Relaxed point defects in NiGe2O6 (P42/mnm)

Each is one defect in a periodic cell, named by the atoms that it adds and removes. Nearby atoms may have rearranged, and its site needn't be the most stable one. Unless it was free, the lattice is the bulk crystal's, which may come from another functional.

O in place of one Ni atom (Ge20Ni9O61, charge +1, atomic moments summing to 0.9 μB), loosely relaxed in r2SCAN:
90
Lattice="0 4.3616 8.6076 8.7231 -4.3616 0 4.3616 8.7231 0" pbc="T T T"
O 3.077 -1.34 0.001
O 1.336 1.411 0.014
O 7.411 3.026 0.002
Ni 8.722 4.337 0.002
O 10.052 5.666 0.005
Ge 6.483 -2.15 1.433
O 5.198 -0.811 1.418
O 9.576 -0.813 1.42
O 3.522 0.843 1.424
O 7.868 0.831 1.426
Ge 2.203 2.203 1.425
Ge 6.524 2.186 1.435
O 9.586 3.526 1.429
O 5.207 3.554 1.42
O 7.876 5.182 1.421
O 3.531 5.262 1.414
Ge 6.538 6.574 1.444
Ge 10.841 2.13 1.5
O 5.237 7.862 1.475
O 12.236 5.33 1.575
O 7.369 -1.352 2.868
Ge 4.353 -0.001 2.872
Ge 8.704 -0.017 2.858
O 1.364 1.342 2.866
O 10.026 1.329 2.914
O 5.683 1.353 2.874
O 3.036 3.032 2.866
O 7.385 2.995 2.875
Ge 4.365 4.377 2.864
Ge 8.706 4.354 2.87
O 5.72 5.687 2.884
O 10.012 5.725 2.875
O 7.438 7.338 2.894
O 3.014 7.375 2.864
Ge 4.417 8.682 2.851
O 3.506 0.847 4.306
O 7.834 0.819 4.303
Ni 2.192 2.17 4.29
Ni 6.53 2.165 4.308
Ni 10.891 2.186 4.318
O 0.861 3.481 4.266
O 5.224 3.511 4.309
O 9.571 3.495 4.3
O 3.492 5.221 4.301
O 7.827 5.168 4.314
O 12.237 5.197 4.283
Ni 6.55 6.528 4.31
Ni 10.905 6.519 4.282
O 5.229 7.845 4.314
O 9.607 7.875 4.298
Ge 8.749 -0.036 5.692
O 5.675 1.344 5.739
O 10.03 1.368 5.74
O 3.031 3.008 5.721
Ge 8.694 4.324 5.737
Ge 4.349 4.381 5.732
O 5.694 5.707 5.737
O 10.031 5.666 5.677
O 11.76 7.34 5.721
O 3.018 7.385 5.737
O 7.398 7.357 5.732
Ge 4.37 8.728 5.728
Ge 8.728 8.697 5.73
O 5.737 10.032 5.719
O 7.406 2.94 5.758
O 1.034 3.572 7.029
Ge 10.842 6.468 7.088
O 7.792 0.728 7.157
Ge 6.464 2.215 7.181
O 5.178 3.541 7.176
O 9.567 3.534 7.187
O 3.512 5.208 7.181
O 7.869 5.185 7.174
Ge 6.536 6.548 7.172
Ge 2.194 6.554 7.187
O 5.207 7.905 7.179
O 9.575 7.861 7.168
O 7.897 9.529 7.181
O 3.529 9.59 7.169
Ge 6.587 10.857 7.174
O 12.553 8.529 8.359
O 11.731 7.482 8.505
O 7.398 3.023 8.595
Ni 4.349 4.375 8.604
Ni 8.708 4.358 8.603
O 5.676 5.701 8.605
O 10.065 5.714 8.605
O 3.082 7.45 8.605
Ni 4.365 8.751 8.601
O 5.678 10.096 8.601

O in place of one Ge atom (Ge19Ni10O61, charge -2), loosely relaxed in r2SCAN:
90
Lattice="0 4.3616 8.6076 8.7231 -4.3616 0 4.3616 8.7231 0" pbc="T T T"
Ni 0.001 0.009 0.013
Ni 4.371 -0.013 0.007
O 1.329 1.313 0.009
O 5.697 1.309 0.02
O 3.017 3.046 0.04
O 7.411 3.02 0.012
Ni 4.36 4.367 0.004
O 12.245 5.299 1.294
Ge 6.559 -2.195 1.403
O 5.215 -0.843 1.433
O 9.562 -0.822 1.423
O 3.525 0.832 1.425
O 7.898 0.86 1.435
Ge 6.53 2.183 1.442
Ge 10.868 2.167 1.372
O 5.199 3.54 1.435
O 9.564 3.525 1.421
O 7.854 5.204 1.419
O 3.528 5.258 1.449
Ge 6.464 6.62 1.441
O 5.181 7.898 1.402
Ge 2.138 2.142 1.477
O 10.05 5.697 2.845
O 7.376 -1.351 2.863
Ge 4.329 -0.015 2.865
Ge 8.72 -0.009 2.861
O 5.689 1.342 2.872
O 1.359 1.376 2.92
O 10.103 1.385 2.874
O 7.378 3.019 2.871
O 3.043 3.054 2.866
Ge 4.371 4.388 2.883
Ge 8.708 4.373 2.859
O 5.714 5.695 2.89
O 7.399 7.35 2.885
O 11.613 3.186 2.999
O 3.76 8.618 3.182
O 3.495 0.866 4.296
O 7.874 0.864 4.295
Ni 2.197 2.203 4.27
Ni 6.535 2.182 4.297
O 0.877 3.545 4.288
O 5.223 3.503 4.31
O 9.561 3.471 4.319
O 12.117 5.083 4.303
O 3.525 5.241 4.329
O 7.899 5.182 4.303
Ni 10.865 6.54 4.27
O 9.567 7.895 4.301
Ni 2.173 6.544 4.371
Ni 6.557 6.523 4.351
O 5.301 7.763 4.391
Ge 8.72 -0.01 5.745
O 5.687 1.349 5.719
O 7.372 3.02 5.724
Ge 8.725 4.348 5.735
O 10.057 5.692 5.725
O 11.772 7.338 5.692
Ge 4.481 8.633 5.743
Ge 8.712 8.73 5.732
O 5.68 10.077 5.702
O 10.065 1.323 5.775
O 3.041 3.028 5.754
Ge 4.354 4.349 5.758
O 5.73 5.665 5.765
O 3.021 7.374 5.779
O 7.406 7.357 5.761
Ge 10.923 6.535 7.138
O 3.542 9.534 7.14
O 7.856 0.831 7.153
Ge 6.547 2.17 7.158
O 0.828 3.496 7.166
O 5.215 3.523 7.181
O 9.552 3.506 7.181
O 3.54 5.215 7.2
O 7.89 5.193 7.173
Ge 2.188 6.536 7.215
Ge 6.561 6.514 7.195
O 5.214 7.846 7.232
O 9.573 7.887 7.161
O 7.86 9.552 7.166
Ge 6.533 10.921 7.157
O 3.056 3.03 8.598
O 7.385 3.078 8.573
Ni 8.714 4.363 8.6
O 10.051 5.672 8.569
O 11.748 7.392 8.599
Ni 8.709 8.734 8.597
O 5.687 10.032 8.589
O 10.004 10.063 8.578

O in place of one Ge atom (Ge19Ni10O61, charge -1, atomic moments summing to 0.9 μB), loosely relaxed in r2SCAN:
90
Lattice="0 4.3616 8.6076 8.7231 -4.3616 0 4.3616 8.7231 0" pbc="T T T"
Ni 4.358 -0.004 0.004
Ni 8.727 -0.006 0.004
O 5.703 1.3 0.02
O 3.014 3.049 0.031
O 7.421 3.015 0.019
Ni 4.36 4.363 0.004
Ni 8.712 4.361 0.004
O 7.988 -3.265 1.217
Ge 6.468 -2.143 1.427
O 5.178 -0.822 1.437
O 9.555 -0.843 1.428
O 3.523 0.844 1.424
O 7.897 0.849 1.435
Ge 6.525 2.179 1.445
Ge 10.885 2.176 1.403
O 5.198 3.534 1.436
O 9.58 3.534 1.435
O 3.523 5.238 1.443
O 7.852 5.203 1.422
Ge 6.458 6.619 1.448
O 5.171 7.905 1.405
Ge 2.153 2.148 1.474
O 7.353 -1.346 2.868
Ge 4.307 0.003 2.878
Ge 8.718 -0.013 2.864
O 5.687 1.336 2.877
O 1.373 1.37 2.918
O 10.088 1.364 2.878
O 3.044 3.049 2.872
O 7.376 3.006 2.876
Ge 4.37 4.386 2.883
Ge 8.685 4.364 2.861
O 5.71 5.695 2.894
O 10.041 5.692 2.85
O 7.397 7.352 2.888
O 3.034 7.388 2.97
O 3.656 8.803 3.1
O 3.496 0.867 4.316
O 7.867 0.858 4.294
Ni 2.194 2.203 4.278
Ni 6.531 2.174 4.302
O 0.864 3.528 4.29
O 5.221 3.5 4.313
O 9.589 3.49 4.303
O 12.105 5.102 4.253
O 3.51 5.224 4.334
O 7.891 5.18 4.308
Ni 2.173 6.545 4.349
Ni 6.547 6.53 4.348
Ni 10.84 6.545 4.279
O 9.562 7.885 4.303
O 5.308 7.796 4.362
Ge 8.714 -0.007 5.734
O 5.688 1.337 5.726
O 7.377 3.01 5.728
Ge 8.723 4.34 5.736
O 10.052 5.692 5.729
O 11.762 7.336 5.694
Ge 4.507 8.606 5.743
Ge 8.712 8.718 5.747
O 5.665 10.086 5.707
O 10.068 1.332 5.754
O 3.032 3.024 5.765
Ge 4.357 4.341 5.758
O 5.721 5.675 5.762
O 3.023 7.387 5.759
O 7.406 7.352 5.762
O 7.871 0.836 7.149
Ge 10.927 6.525 7.148
O 3.545 9.527 7.133
Ge 6.543 2.158 7.159
O 0.818 3.494 7.173
O 5.219 3.516 7.19
O 9.553 3.5 7.183
O 3.549 5.22 7.191
O 7.891 5.179 7.18
Ge 2.199 6.542 7.199
Ge 6.568 6.507 7.197
O 5.224 7.84 7.241
O 9.577 7.879 7.175
O 7.867 9.545 7.181
Ge 6.538 10.904 7.166
O 3.041 3.038 8.602
O 7.39 3.047 8.604
Ni 0.025 4.352 8.602
O 1.36 5.652 8.599
O 10.056 5.67 8.587
O 11.75 7.406 8.606
O 5.683 10.034 8.596
O 10.018 10.053 8.6

O in place of one Ge atom (Ge19Ni10O61, charge +1, atomic moments summing to 0.8 μB), loosely relaxed in r2SCAN:
90
Lattice="0 4.3616 8.6076 8.7231 -4.3616 0 4.3616 8.7231 0" pbc="T T T"
O 7.42 -1.378 0.046
O 2.986 -1.297 0.039
Ni 4.333 0.031 0.01
Ni 8.727 0 0.006
O 5.676 1.328 0.013
O 10.052 1.316 0.006
O 3.041 3.046 0.001
O 7.409 3.032 0.013
Ni 8.747 4.329 0.008
Ni 4.367 4.363 0.016
O 5.677 5.729 0.037
O 10.102 5.651 0.046
O 5.131 7.936 1.329
O 5.134 -0.8 1.446
O 9.562 -0.836 1.42
O 7.866 0.826 1.427
O 3.493 0.863 1.436
Ge 2.177 2.206 1.45
Ge 6.538 2.18 1.449
O 5.223 3.542 1.439
O 9.583 3.492 1.433
O 12.337 5.107 1.354
O 3.538 5.211 1.435
O 7.952 5.164 1.444
Ge 6.42 -2.071 1.471
Ge 10.915 2.157 1.459
Ge 6.663 6.434 1.473
O 4.412 8.723 2.229
O 7.383 -1.364 2.872
Ge 4.322 0.049 2.896
Ge 8.715 -0.009 2.858
O 10.045 1.309 2.88
O 1.369 1.439 2.932
O 5.686 1.356 2.885
O 3.057 3.046 2.878
O 7.382 3.011 2.886
Ge 8.758 4.311 2.896
Ge 4.376 4.374 2.882
O 5.708 5.719 2.878
O 10.081 5.683 2.873
O 2.952 7.341 2.94
O 7.362 7.399 2.879
O 3.489 0.87 4.33
O 7.846 0.853 4.285
Ni 2.206 2.221 4.294
Ni 6.533 2.183 4.317
O 0.859 3.513 4.29
O 5.23 3.513 4.322
O 9.583 3.48 4.327
O 3.516 5.211 4.318
O 7.878 5.205 4.299
O 12.173 5.275 4.324
Ni 2.167 6.505 4.292
Ni 6.552 6.536 4.33
Ni 10.882 6.553 4.321
O 5.277 7.813 4.325
O 9.569 7.879 4.3
Ge 8.727 0.018 5.69
O 7.375 3.012 5.748
Ge 8.706 4.354 5.747
O 10.052 5.701 5.739
O 3.039 7.393 5.685
O 11.733 7.383 5.729
Ge 4.388 8.702 5.748
O 5.688 10.065 5.694
O 5.692 1.35 5.751
O 10.065 1.337 5.754
O 3.036 3.018 5.774
Ge 4.36 4.351 5.76
O 5.713 5.692 5.751
O 7.392 7.375 5.751
Ge 8.723 8.728 5.752
O 7.864 0.827 7.126
O 0.824 3.497 7.113
Ge 6.531 2.19 7.189
O 5.195 3.519 7.218
O 9.564 3.527 7.178
O 3.527 5.222 7.183
O 7.87 5.187 7.191
Ge 6.545 6.54 7.189
Ge 10.91 6.521 7.173
Ge 2.186 6.56 7.16
O 5.218 7.894 7.197
O 9.564 7.871 7.182
O 3.535 9.549 7.179
O 7.89 9.564 7.204
Ge 6.551 10.892 7.176
Ni 8.725 -0.009 8.471
O 1.322 5.687 8.582
O 11.763 7.391 8.585

Ni in place of one O atom (Ge20Ni11O59, charge +2, atomic moments summing to 2 μB), loosely relaxed in r2SCAN:
90
Lattice="0 4.3616 8.6076 8.7231 -4.3616 0 4.3616 8.7231 0" pbc="T T T"
O 7.395 -1.373 0.034
O 3.081 -1.33 0.013
Ni 0.063 0.035 0.027
Ni 4.362 0.012 0.002
O 5.668 1.342 0.001
O 1.398 1.358 0.007
O 11.772 3.063 0.01
O 10.083 5.614 0.003
O 5.711 5.716 0.009
Ge 2.395 2.31 1.29
Ge 6.431 -2.182 1.424
O 5.179 -0.818 1.438
O 7.883 0.857 1.373
Ge 10.873 2.122 1.361
Ge 6.518 2.203 1.428
O 9.547 3.45 1.412
O 5.193 3.531 1.411
O 3.538 5.2 1.41
O 7.911 5.155 1.424
Ge 6.628 6.5 1.44
O 5.318 7.916 1.435
O 9.553 -0.952 1.535
O 3.491 0.85 1.453
O 12.413 5.269 1.573
O 11.639 2.94 2.849
Ni 8.932 -2.281 2.939
O 7.34 -1.282 2.853
Ge 4.359 0.017 2.901
Ge 8.651 0.227 2.872
O 5.7 1.348 2.87
O 10.097 1.291 2.857
O 3.016 2.98 2.853
O 7.393 2.986 2.874
Ge 8.746 4.318 2.862
Ge 4.388 4.374 2.858
O 5.701 5.726 2.866
O 10.085 5.65 2.866
O 7.431 7.349 2.877
Ge 4.316 8.326 2.867
O 0.788 3.438 4.227
O 12.433 5.191 4.18
O 3.433 0.851 4.303
Ni 2.252 2.209 4.345
Ni 6.518 2.196 4.315
O 9.564 3.431 4.306
O 5.214 3.503 4.291
O 3.523 5.205 4.295
O 7.899 5.172 4.295
Ni 2.166 6.492 4.305
Ni 6.601 6.499 4.305
Ni 10.853 6.535 4.312
O 5.332 7.844 4.296
O 9.535 7.925 4.314
O 7.846 0.892 4.353
O 5.676 1.362 5.748
O 7.353 3.031 5.74
Ge 8.739 4.339 5.739
O 1.376 5.622 5.702
O 10.109 5.624 5.747
O 5.729 5.687 5.729
O 7.421 7.329 5.74
O 3.035 7.404 5.677
O 11.736 7.368 5.724
Ge 4.447 8.738 5.728
Ge 8.711 8.719 5.738
O 5.748 10.101 5.744
Ge 8.682 -0.032 5.766
O 3.069 3.067 5.802
Ge 4.393 4.363 5.755
Ge 2.198 6.533 7.105
O 3.59 9.602 7.139
O 7.923 0.859 7.2
Ge 6.546 2.167 7.179
O 9.53 3.439 7.165
O 0.856 3.536 7.189
O 5.232 3.54 7.216
O 3.557 5.236 7.181
O 7.89 5.153 7.195
Ge 6.562 6.519 7.173
Ge 10.913 6.53 7.159
O 9.561 7.846 7.171
O 5.25 7.9 7.16
O 7.893 9.542 7.19
Ge 6.588 10.919 7.187
O 3.08 7.496 8.483
Ni 8.715 4.29 8.602
O 10.083 5.585 8.569
O 7.398 7.39 8.6
Ni 8.73 8.677 8.598
Ni 4.418 8.771 8.57

Ni in place of one O atom (Ge20Ni11O59, charge +4), relaxed in r2SCAN:
90
Lattice="0 4.3616 8.6076 8.7231 -4.3616 0 4.3616 8.7231 0" pbc="T T T"
O 7.396 -1.383 0.031
O 3.09 -1.342 -0.001
Ni 0.084 0.051 0.026
O 1.395 1.376 0.003
O 7.406 3.017 0.001
O 11.775 3.078 0.019
Ni 8.728 4.308 0.003
O 10.082 5.61 0.009
O 5.703 5.724 0.014
Ge 2.42 2.292 1.301
Ge 6.403 -2.16 1.415
O 5.173 -0.807 1.419
O 3.488 0.83 1.445
O 7.871 0.842 1.359
Ge 10.881 2.128 1.366
Ge 6.502 2.2 1.424
O 5.194 3.537 1.413
O 9.555 3.457 1.421
O 7.908 5.149 1.429
O 3.534 5.2 1.415
Ge 6.635 6.501 1.437
O 5.348 7.937 1.426
O 9.533 -1.025 1.607
O 12.452 5.313 1.629
Ni 8.907 -2.271 2.929
O 7.28 -1.233 2.863
Ge 4.364 0.009 2.883
Ge 8.638 0.266 2.863
O 5.69 1.337 2.876
O 10.11 1.279 2.861
O 3.049 2.961 2.866
O 7.399 2.955 2.873
O 11.635 2.97 2.856
Ge 8.729 4.305 2.864
Ge 4.392 4.381 2.857
O 10.076 5.671 2.874
O 5.681 5.765 2.869
O 7.456 7.334 2.884
Ge 4.346 8.304 2.857
O 0.785 3.339 4.173
O 12.414 5.306 4.153
O 3.438 0.785 4.31
Ni 2.256 2.192 4.34
Ni 6.511 2.188 4.317
O 9.558 3.438 4.303
O 5.231 3.513 4.287
O 3.521 5.208 4.292
O 7.871 5.17 4.291
Ni 2.17 6.498 4.301
Ni 6.603 6.507 4.308
Ni 10.845 6.562 4.306
O 5.327 7.89 4.309
O 9.591 7.872 4.324
O 7.856 0.879 4.362
O 5.665 1.349 5.745
O 7.347 3.018 5.74
Ge 8.721 4.33 5.727
Ge 4.404 4.371 5.738
O 1.387 5.604 5.689
O 10.117 5.642 5.717
O 5.728 5.705 5.73
O 7.449 7.307 5.742
O 3.029 7.428 5.666
O 11.739 7.377 5.719
Ge 4.443 8.743 5.747
O 5.741 10.109 5.738
Ge 8.671 -0.008 5.787
O 3.073 3.033 5.771
Ge 8.72 8.704 5.767
O 9.538 3.454 7.147
Ge 2.2 6.538 7.103
O 3.591 9.615 7.143
O 7.922 0.869 7.212
Ge 6.534 2.161 7.177
O 0.857 3.539 7.189
O 5.221 3.537 7.201
O 3.54 5.218 7.16
O 7.898 5.153 7.194
Ge 6.558 6.529 7.179
Ge 10.92 6.534 7.173
O 9.57 7.839 7.187
O 5.257 7.914 7.165
O 7.885 9.523 7.199
Ge 6.589 10.899 7.192
O 3.075 7.499 8.489
Ni 8.706 4.279 8.59
Ni 4.353 4.374 8.591
O 10.089 5.572 8.576
O 5.654 5.708 8.6
Ni 4.416 8.774 8.578

Ni in place of one O atom (Ge20Ni11O59, charge +3, atomic moments summing to 1 μB), loosely relaxed in r2SCAN:
90
Lattice="0 4.3616 8.6076 8.7231 -4.3616 0 4.3616 8.7231 0" pbc="T T T"
O 7.402 -1.38 0.029
O 3.087 -1.335 0.009
Ni 0.066 0.039 0.023
O 1.391 1.37 0.002
O 11.774 3.068 0.015
O 10.079 5.612 0.001
O 5.707 5.723 0.011
Ge 2.401 2.307 1.289
Ge 6.43 -2.185 1.413
O 5.186 -0.821 1.426
O 3.49 0.84 1.448
O 7.872 0.84 1.377
Ge 10.877 2.127 1.366
Ge 6.512 2.196 1.426
O 5.198 3.536 1.414
O 9.551 3.459 1.42
O 3.537 5.2 1.414
O 7.907 5.154 1.428
Ge 6.627 6.506 1.438
O 5.325 7.93 1.435
O 9.552 -0.954 1.54
O 12.41 5.277 1.577
Ni 8.924 -2.277 2.943
O 7.32 -1.286 2.868
Ge 4.371 0.001 2.881
Ge 8.669 0.233 2.868
O 5.694 1.336 2.874
O 10.106 1.295 2.861
O 3.03 2.963 2.859
O 7.391 2.97 2.874
O 11.632 2.955 2.854
Ge 8.727 4.308 2.865
Ge 4.388 4.377 2.86
O 5.688 5.749 2.867
O 10.073 5.664 2.872
O 7.449 7.339 2.88
Ge 4.305 8.337 2.854
O 0.805 3.417 4.226
O 12.357 5.248 4.206
O 3.462 0.791 4.303
O 7.851 0.876 4.349
Ni 2.272 2.192 4.347
Ni 6.514 2.185 4.313
O 9.558 3.444 4.307
O 5.224 3.51 4.29
O 3.517 5.205 4.296
O 7.872 5.178 4.294
Ni 2.169 6.499 4.307
Ni 6.594 6.512 4.303
Ni 10.853 6.536 4.311
O 5.315 7.891 4.29
O 9.596 7.859 4.318
O 5.671 1.346 5.742
O 7.351 3.017 5.736
Ge 8.716 4.332 5.733
O 1.38 5.627 5.701
O 10.101 5.648 5.728
O 5.718 5.707 5.725
O 7.435 7.32 5.736
O 3.034 7.413 5.677
O 11.737 7.371 5.718
Ge 4.432 8.747 5.739
O 5.748 10.1 5.74
Ge 8.698 -0.024 5.764
O 3.084 3.05 5.802
Ge 4.393 4.366 5.752
Ge 8.721 8.703 5.758
Ge 2.202 6.538 7.106
O 3.586 9.61 7.147
O 7.919 0.853 7.195
Ge 6.541 2.161 7.175
O 0.857 3.535 7.187
O 5.24 3.544 7.209
O 9.542 3.462 7.155
O 3.554 5.233 7.178
O 7.892 5.156 7.191
Ge 6.559 6.524 7.173
Ge 10.92 6.536 7.17
O 9.567 7.842 7.182
O 5.253 7.911 7.16
O 7.887 9.528 7.194
Ge 6.591 10.915 7.188
O 3.084 7.498 8.486
Ni 8.715 4.291 8.599
Ni 4.362 4.373 8.601
O 10.081 5.592 8.572
O 5.663 5.706 8.604
O 7.403 7.38 8.605
Ni 8.726 8.674 8.605
Ni 4.42 8.774 8.576

Ge in place of one O atom (Ge21Ni10O59, charge +2), loosely relaxed in r2SCAN:
90
Lattice="0 4.3616 8.6076 8.7231 -4.3616 0 4.3616 8.7231 0" pbc="T T T"
Ge 9.004 -2.376 0.002
O 3.111 -1.353 0.002
O 7.42 -1.423 0.005
Ni 4.381 -0.004 0.001
Ni 8.714 0.132 0.001
O 7.418 3.005 0.002
Ni 8.715 4.32 0.003
O 10.021 5.651 0.004
Ni 4.333 8.507 0
O 9.533 -0.918 1.369
O 5.235 -0.811 1.421
O 3.503 0.789 1.415
Ge 10.894 2.148 1.445
Ge 6.524 2.194 1.44
O 5.213 3.535 1.428
O 9.564 3.505 1.442
O 3.51 5.167 1.434
O 7.886 5.165 1.434
O 12.294 5.252 1.38
Ge 6.587 6.531 1.432
O 5.287 7.913 1.424
Ge 6.408 -2.229 1.486
O 7.872 0.853 1.451
Ge 2.417 2.246 1.536
O 1.379 1.386 2.832
O 3.043 7.398 2.836
O 7.366 -1.363 2.855
Ge 4.381 -0.021 2.894
Ge 8.684 -0.002 2.892
O 5.682 1.339 2.875
O 10.059 1.306 2.869
O 7.381 2.986 2.887
O 3.106 3.06 2.947
Ge 8.702 4.315 2.876
Ge 4.426 4.418 2.868
O 5.714 5.743 2.869
O 10.054 5.651 2.917
O 7.437 7.349 2.875
Ge 4.415 8.706 2.862
O 3.491 0.826 4.304
O 7.872 0.839 4.337
Ni 2.214 2.188 4.317
Ni 6.539 2.165 4.307
O 0.879 3.506 4.293
O 5.277 3.536 4.301
O 9.552 3.47 4.316
O 3.526 5.23 4.301
O 7.833 5.186 4.3
O 12.289 5.248 4.269
Ni 2.194 6.544 4.275
Ni 6.556 6.542 4.302
Ni 10.923 6.523 4.311
O 9.604 7.846 4.314
O 5.287 7.91 4.291
O 3.076 7.445 5.632
Ge 8.771 -0.024 5.739
O 5.664 1.313 5.704
O 3.075 3.004 5.739
Ge 8.677 4.347 5.72
Ge 4.386 4.354 5.713
O 10.069 5.645 5.731
O 5.681 5.725 5.734
O 7.397 7.352 5.726
Ge 8.706 8.68 5.74
Ge 4.428 8.781 5.719
O 5.732 10.099 5.735
O 10.111 1.36 5.761
O 7.372 2.978 5.767
O 11.771 7.376 5.752
Ge 2.42 6.611 7.048
Ge 6.404 2.136 7.131
O 7.935 0.882 7.229
O 9.526 3.42 7.244
O 0.921 3.549 7.179
O 5.234 3.558 7.19
O 3.498 5.152 7.191
O 7.87 5.207 7.162
Ge 10.891 6.506 7.15
Ge 6.534 6.56 7.168
O 5.207 7.892 7.163
O 9.567 7.865 7.168
O 3.514 9.528 7.157
O 7.881 9.523 7.182
Ge 6.593 10.894 7.181
O 5.671 5.712 8.606
O 10.049 5.682 8.603
O 11.685 7.29 8.601
O 3.05 7.375 8.597
Ni 4.392 8.746 8.599
O 5.698 10.096 8.606

Ge in place of one O atom (Ge21Ni10O59, charge +4), loosely relaxed in r2SCAN:
90
Lattice="0 4.3616 8.6076 8.7231 -4.3616 0 4.3616 8.7231 0" pbc="T T T"
O 7.374 -1.332 0.015
Ni 8.707 -0.065 0.007
Ni 0.03 0.015 0.045
O 1.401 1.326 0.002
O 5.686 1.366 0.005
O 7.412 3.043 0
O 11.748 3.072 0.038
Ge 2.368 2.296 1.273
Ge 6.437 -2.185 1.399
O 5.214 -0.791 1.429
O 7.882 0.816 1.419
O 3.509 0.869 1.436
Ge 6.563 2.19 1.434
Ge 10.792 2.17 1.381
O 5.211 3.534 1.398
O 9.522 3.501 1.409
O 7.918 5.181 1.422
Ge 6.763 6.577 1.352
O 9.531 -0.975 1.508
O 12.297 5.273 1.488
O 3.639 5.36 1.508
O 5.314 7.886 1.484
O 2.957 3.001 2.841
Ge 4.348 4.199 2.847
O 7.478 -1.442 2.896
Ge 4.378 0.041 2.877
Ge 8.708 0.122 2.884
O 10.084 1.309 2.864
O 5.692 1.383 2.873
Ge 0.134 1.566 2.938
O 7.393 3.018 2.876
O 11.551 3.128 2.875
Ge 8.738 4.345 2.872
O 5.75 5.738 2.875
O 10.035 5.724 2.884
Ge 4.517 7.074 2.887
O 7.485 7.354 2.876
O 3.633 5.384 4.198
O 3.443 0.835 4.285
O 7.846 0.87 4.325
Ni 2.152 2.183 4.289
Ni 6.543 2.193 4.309
Ni 10.837 2.184 4.304
O 0.782 3.464 4.274
O 5.222 3.514 4.297
O 9.543 3.472 4.322
O 7.881 5.178 4.317
O 12.211 5.271 4.315
O 5.306 7.859 4.303
O 9.619 7.924 4.304
Ni 6.68 6.532 4.353
Ni 10.842 6.556 4.355
O 5.688 1.376 5.734
O 7.378 3.012 5.737
O 3.023 3.112 5.706
Ge 4.402 4.391 5.737
O 1.384 5.639 5.711
O 5.766 5.714 5.733
O 2.996 7.431 5.687
O 11.704 7.412 5.748
Ge 4.366 8.747 5.729
Ge 8.738 8.755 5.734
O 5.719 10.083 5.703
Ge 8.697 0 5.768
Ge 8.716 4.345 5.766
O 10.054 5.698 5.765
O 7.472 7.341 5.761
Ge 2.188 6.551 7.121
Ge 6.574 10.945 7.128
O 7.912 0.856 7.218
Ge 6.547 2.185 7.172
O 0.831 3.53 7.196
O 9.531 3.463 7.178
O 5.239 3.57 7.179
O 7.89 5.171 7.214
O 3.584 5.277 7.155
Ge 6.565 6.551 7.191
Ge 10.911 6.559 7.19
O 5.23 7.929 7.156
O 9.559 7.881 7.183
O 7.882 9.568 7.16
O 3.598 9.652 7.16
O 3.113 3.092 8.537
O 3.065 7.545 8.504
Ni 4.398 4.412 8.583
O 10.09 5.588 8.593
Ni 8.717 8.713 8.585
Ni 4.437 8.821 8.582
O 10.038 10.025 8.586
O 5.763 10.1 8.6

Ge in place of one O atom (Ge21Ni10O59, charge +3, atomic moments summing to 1 μB), loosely relaxed in r2SCAN:
90
Lattice="0 4.3616 8.6076 8.7231 -4.3616 0 4.3616 8.7231 0" pbc="T T T"
Ge 8.999 -2.37 0.013
O 3.107 -1.362 0.004
O 7.426 -1.399 0.005
Ni 4.374 -0.001 0.001
Ni 8.716 0.134 0.001
O 7.414 3.006 0.001
Ni 8.716 4.318 0.002
O 10.027 5.655 0.003
O 9.535 -0.919 1.368
O 5.229 -0.806 1.419
O 3.495 0.788 1.412
O 7.882 0.857 1.447
Ge 6.522 2.197 1.44
O 5.208 3.537 1.426
O 9.564 3.501 1.439
O 3.508 5.17 1.434
O 7.887 5.16 1.43
O 12.301 5.251 1.369
Ge 6.591 6.521 1.436
O 5.284 7.898 1.426
Ge 6.402 -2.223 1.487
Ge 10.888 2.148 1.45
Ge 2.425 2.254 1.543
O 1.382 1.391 2.832
O 3.038 7.396 2.843
O 7.366 -1.362 2.851
Ge 4.377 -0.02 2.895
Ge 8.684 -0.003 2.897
O 5.687 1.339 2.875
O 10.061 1.302 2.872
O 7.38 2.986 2.886
Ge 8.704 4.314 2.874
Ge 4.427 4.421 2.873
O 10.059 5.649 2.916
O 5.716 5.74 2.872
O 7.437 7.347 2.876
Ge 4.418 8.71 2.864
O 3.108 3.066 2.955
O 3.49 0.828 4.305
O 7.872 0.845 4.337
Ni 2.214 2.19 4.318
Ni 6.538 2.166 4.307
O 0.878 3.506 4.296
O 5.277 3.536 4.304
O 9.554 3.462 4.313
O 3.523 5.236 4.304
O 7.835 5.182 4.299
O 12.294 5.254 4.266
Ni 2.196 6.546 4.275
Ni 6.557 6.541 4.303
Ni 10.924 6.523 4.307
O 9.603 7.845 4.312
O 5.291 7.909 4.29
O 3.077 7.454 5.626
Ge 8.77 -0.021 5.738
O 5.665 1.312 5.705
O 3.072 3.003 5.738
Ge 8.68 4.346 5.715
Ge 4.383 4.356 5.716
O 10.073 5.642 5.726
O 5.681 5.725 5.736
O 7.396 7.35 5.726
O 11.769 7.379 5.75
Ge 8.708 8.678 5.738
Ge 4.431 8.785 5.714
O 5.736 10.098 5.732
O 10.115 1.365 5.755
O 7.373 2.977 5.767
Ge 2.426 6.624 7.043
Ge 6.399 2.141 7.129
Ge 10.886 6.509 7.142
O 7.944 0.884 7.239
O 9.532 3.415 7.244
O 0.921 3.535 7.175
O 5.227 3.561 7.191
O 3.486 5.153 7.196
O 7.879 5.208 7.163
Ge 6.532 6.561 7.167
O 5.203 7.896 7.166
O 9.566 7.861 7.17
O 3.513 9.532 7.157
O 7.882 9.518 7.183
Ge 6.598 10.884 7.179
O 5.669 5.704 8.606
O 10.047 5.666 8.601
O 11.677 7.289 8.601
O 3.055 7.383 8.599
Ni 4.39 8.749 8.599
O 5.679 10.088 8.606
Ni 4.331 12.836 8.605
